Relaxed surfaces of CdAsSb (Pna21)

Miller indices refer to the conventional cell with roughly a = 10.7 Å, b = 6.0 Å, c = 5.9 Å. A slab's termination, or an adsorbate's site, needn't be the most stable one. Unless it was free, the lattice is the bulk crystal's, which may come from another functional.

A (100) slab (4 As, 4 Cd and 4 Sb atoms), relaxed in r2SCAN:
12
Lattice="5.8918 0 0 0 5.9338 0 0 0 22.8499" pbc="T T F"
Sb 3.781 3.26 7.029
Cd 5.711 5.19 7.651
As 4.984 1.599 8.648
As 2.132 4.487 8.742
Cd 3.043 0.654 10.215
Sb 1.025 2.614 10.169
Cd 0.097 3.621 12.635
Sb 3.971 5.581 12.681
As 5.078 1.52 14.108
As 2.038 4.566 14.202
Cd 2.765 2.223 15.199
Sb 0.835 0.293 15.821

A (110) slab (8 As, 8 Cd and 8 Sb atoms), relaxed in r2SCAN:
24
Lattice="5.8918 0 0 0 12.3987 0 0 0 24.3653" pbc="T T F"
As 5.06 10.271 8.048
Cd 2.811 2.036 8.239
As 1.675 4.312 8.165
Sb 3.992 5.68 8.304
Cd 3.282 8.368 8.697
Sb 4.03 12.265 9.354
Sb 0.932 9.457 9.885
Sb 0.894 3.79 10.629
As 4.81 5.549 10.793
As 1.992 11.605 10.925
Cd 0.1 1.112 10.979
Cd 5.854 7.764 11.944
Cd 2.908 4.635 12.422
As 4.938 0.794 13.44
Cd 3.046 11.286 13.386
As 1.864 6.85 13.572
Sb 3.839 8.609 13.736
Sb 3.878 2.942 14.48
Sb 1.084 0.134 15.012
Cd 0.337 4.031 15.668
Sb 1.047 6.719 16.061
Cd 5.757 10.363 16.126
As 4.621 8.087 16.2
As 2.114 2.127 16.317
